Relaxed structures: Fm-3m LiCl(100) on P-4m2 Si3Ge(110) [diamond structure (100)]

5 cells of LiCl(100) on 2 of Si3Ge(110), with [01-3] along [1-1-1]; the film is strained by −3.3% and −3.7% in the plane and +2.7% along its normal. The learned potential PET-MAD placed the film on the substrate, for up to three pairs of terminations. DFT then relaxed up to 6 Å on each side of the interface, with the rest of the substrate held and the rest of the film rigid, and the same atoms of each slab alone.

The interface (40 Cl, 18 Ge, 8 H, 40 Li and 54 Si atoms), relaxed in r2SCAN+rVV10:
160
Lattice="5.4703 5.496 0 -5.4703 5.496 0 0 0 60.48" pbc="T T F"
H -0.571 2.248 7.233
H -2.29 6.045 7.239
H 3.181 6.045 7.239
H -0.571 7.744 7.233
Si -1.432 6.9 8.106
Si 4.038 6.9 8.106
H -4.695 4.767 8.485
H 0.775 4.768 8.485
H -3.507 3.562 8.619
H 1.963 3.562 8.619
Ge -0.071 0.074 9.467
Si -2.695 2.713 9.525
Ge -0.071 5.57 9.467
Si -2.695 8.209 9.525
Si 1.348 1.402 10.84
Si -1.345 4.102 10.84
Si 1.348 6.898 10.84
Si -1.345 9.598 10.84
Si 0.007 2.755 12.22
Ge -2.741 5.493 12.204
Ge 2.729 5.493 12.204
Si 0.007 8.251 12.22
Si -1.372 1.408 13.575
Si 1.374 4.09 13.584
Si -1.372 6.904 13.575
Si 1.374 9.586 13.584
Ge 0 0 14.948
Si -2.735 2.748 14.948
Si 2.735 2.748 14.948
Ge 0 5.496 14.948
Si 1.368 1.401 16.316
Si -1.368 4.095 16.316
Si 1.368 6.897 16.316
Si -1.368 9.591 16.316
Si 0 2.748 17.683
Ge -2.735 5.496 17.683
Ge 2.735 5.496 17.683
Si 0 8.244 17.683
Si -1.368 1.401 19.051
Si 1.368 4.095 19.051
Si -1.368 6.897 19.051
Si 1.368 9.591 19.051
Ge 0 0 20.418
Si -2.735 2.748 20.418
Si 2.735 2.748 20.418
Ge 0 5.496 20.418
Si 1.368 1.401 21.786
Si -1.368 4.095 21.786
Si 1.368 6.897 21.786
Si -1.368 9.591 21.786
Si 0 2.748 23.153
Ge -2.735 5.496 23.153
Ge 2.735 5.496 23.153
Si 0 8.244 23.153
Si -1.368 1.401 24.521
Si 1.368 4.095 24.521
Si -1.368 6.897 24.521
Si 1.368 9.591 24.521
Ge 0 0 25.889
Si -2.735 2.748 25.889
Si 2.735 2.748 25.889
Ge 0 5.496 25.889
Si -1.366 4.09 27.219
Si 1.383 1.394 27.277
Si 1.332 6.933 27.275
Si -1.37 9.589 27.27
Si -0.022 2.755 28.59
Ge -2.69 5.469 28.648
Ge 2.709 5.502 28.594
Si -0.027 8.275 28.708
Si -1.44 1.447 29.966
Si 1.273 4.171 29.98
Si -3.976 4.015 30.079
Si -1.27 6.785 30.098
Si 2.399 2.441 31.091
Ge 0.297 0.3 31.153
Si 2.62 8.02 31.563
Ge 0.341 5.765 31.651
Si -0.884 3.716 31.862
Si 0.72 2.079 32.566
Cl 3.249 5.93 35.118
Li 1.055 7.021 35.146
Cl -1.15 8.103 35.074
Cl -3.348 3.761 35.167
Cl 1.055 1.525 35.329
Li 2.175 3.761 35.334
Cl -0.043 4.793 35.261
Li -0.073 10.289 35.311
Li -1.206 2.634 35.362
Li -2.197 5.913 35.357
Li -3.35 3.729 37.745
Li 3.219 5.936 37.743
Li -1.132 8.116 37.745
Cl -1.158 2.629 37.836
Cl 2.156 3.731 37.825
Li -0.04 4.834 37.774
Cl -2.237 5.93 37.835
Cl 1.043 7.032 37.783
Cl -0.064 10.319 37.812
Li 1.039 1.534 37.88
Cl 1.041 1.532 40.42
Li -1.147 2.631 40.42
Cl -3.335 3.73 40.42
Li 2.136 3.73 40.42
Cl -0.053 4.829 40.42
Li -2.241 5.929 40.42
Cl 3.23 5.929 40.42
Li 1.041 7.028 40.42
Cl -1.147 8.127 40.42
Li -0.053 10.325 40.42
Li 1.041 1.532 43.03
Cl -1.147 2.631 43.03
Li -3.335 3.73 43.03
Cl 2.136 3.73 43.03
Li -0.053 4.829 43.03
Cl -2.241 5.929 43.03
Li 3.23 5.929 43.03
Cl 1.041 7.028 43.03
Li -1.147 8.127 43.03
Cl -0.053 10.325 43.03
Cl 1.041 1.532 45.64
Li -1.147 2.631 45.64
Cl -3.335 3.73 45.64
Li 2.136 3.73 45.64
Cl -0.053 4.829 45.64
Li -2.241 5.929 45.64
Cl 3.23 5.929 45.64
Li 1.041 7.028 45.64
Cl -1.147 8.127 45.64
Li -0.053 10.325 45.64
Li 1.041 1.532 48.25
Cl -1.147 2.631 48.25
Li -3.335 3.73 48.25
Cl 2.136 3.73 48.25
Li -0.053 4.829 48.25
Cl -2.241 5.929 48.25
Li 3.23 5.929 48.25
Cl 1.041 7.028 48.25
Li -1.147 8.127 48.25
Cl -0.053 10.325 48.25
Cl 1.041 1.531 50.827
Cl -3.335 3.729 50.827
Cl -0.053 4.829 50.827
Cl 3.229 5.928 50.827
Cl -1.147 8.126 50.827
Li -1.151 2.635 50.897
Li 2.132 3.734 50.897
Li -2.245 5.932 50.897
Li 1.037 7.032 50.897
Li -0.057 10.329 50.897
Li 1.04 1.534 53.285
Li -3.336 3.733 53.285
Li -0.054 4.832 53.285
Li 3.228 5.931 53.285
Li -1.148 8.13 53.285
Cl -1.148 2.63 53.478
Cl 2.134 3.729 53.478
Cl -2.242 5.928 53.478
Cl 1.04 7.027 53.478
Cl -0.054 10.324 53.478

The strained slab of Fm-3m LiCl(100) alone (40 Cl and 40 Li atoms), relaxed in r2SCAN+rVV10:
80
Lattice="5.4703 5.496 0 -5.4703 5.496 0 0 0 32" pbc="T T F"
Cl 0.99 1.557 6.847
Cl -0.107 4.857 6.849
Cl 3.177 5.956 6.847
Cl -1.2 8.154 6.849
Cl -3.389 3.758 6.853
Li -1.199 2.659 7.049
Li 2.082 3.757 7.053
Li -2.283 5.955 7.054
Li 0.987 7.056 7.056
Li -0.107 10.355 7.054
Li 0.988 1.562 9.415
Li -3.387 3.761 9.411
Li -0.105 4.858 9.44
Li 3.178 5.957 9.422
Li -1.199 8.157 9.425
Cl -1.198 2.66 9.511
Cl 2.083 3.761 9.51
Cl -2.295 5.958 9.51
Cl 0.989 7.057 9.51
Cl -0.106 10.355 9.51
Cl 0.988 1.563 12.095
Li -1.2 2.662 12.095
Cl -3.388 3.761 12.095
Li 2.082 3.761 12.095
Cl -0.106 4.861 12.095
Li -2.294 5.96 12.095
Cl 3.176 5.96 12.095
Li 0.988 7.059 12.095
Cl -1.2 8.158 12.095
Li -0.106 10.357 12.095
Li 0.988 1.563 14.705
Cl -1.2 2.662 14.705
Li -3.388 3.761 14.705
Cl 2.082 3.761 14.705
Li -0.106 4.861 14.705
Cl -2.294 5.96 14.705
Li 3.176 5.96 14.705
Cl 0.988 7.059 14.705
Li -1.2 8.158 14.705
Cl -0.106 10.357 14.705
Cl 0.988 1.563 17.314
Li -1.2 2.662 17.314
Cl -3.388 3.761 17.314
Li 2.082 3.761 17.314
Cl -0.106 4.861 17.314
Li -2.294 5.96 17.314
Cl 3.176 5.96 17.314
Li 0.988 7.059 17.314
Cl -1.2 8.158 17.314
Li -0.106 10.357 17.314
Li 0.988 1.563 19.924
Cl -1.2 2.662 19.924
Li -3.388 3.761 19.924
Cl 2.082 3.761 19.924
Li -0.106 4.861 19.924
Cl -2.294 5.96 19.924
Li 3.176 5.96 19.924
Cl 0.988 7.059 19.924
Li -1.2 8.158 19.924
Cl -0.106 10.357 19.924
Cl 0.987 1.562 22.502
Cl -3.389 3.761 22.502
Cl -0.107 4.86 22.502
Cl 3.175 5.959 22.502
Cl -1.201 8.157 22.502
Li -1.204 2.666 22.572
Li 2.078 3.765 22.572
Li -2.298 5.963 22.572
Li 0.984 7.063 22.572
Li -0.11 10.36 22.572
Li 0.986 1.566 24.96
Li -3.39 3.764 24.96
Li -0.108 4.863 24.96
Li 3.174 5.962 24.96
Li -1.202 8.161 24.96
Cl -1.202 2.661 25.153
Cl 2.08 3.761 25.153
Cl -2.296 5.959 25.153
Cl 0.986 7.058 25.153
Cl -0.108 10.356 25.153
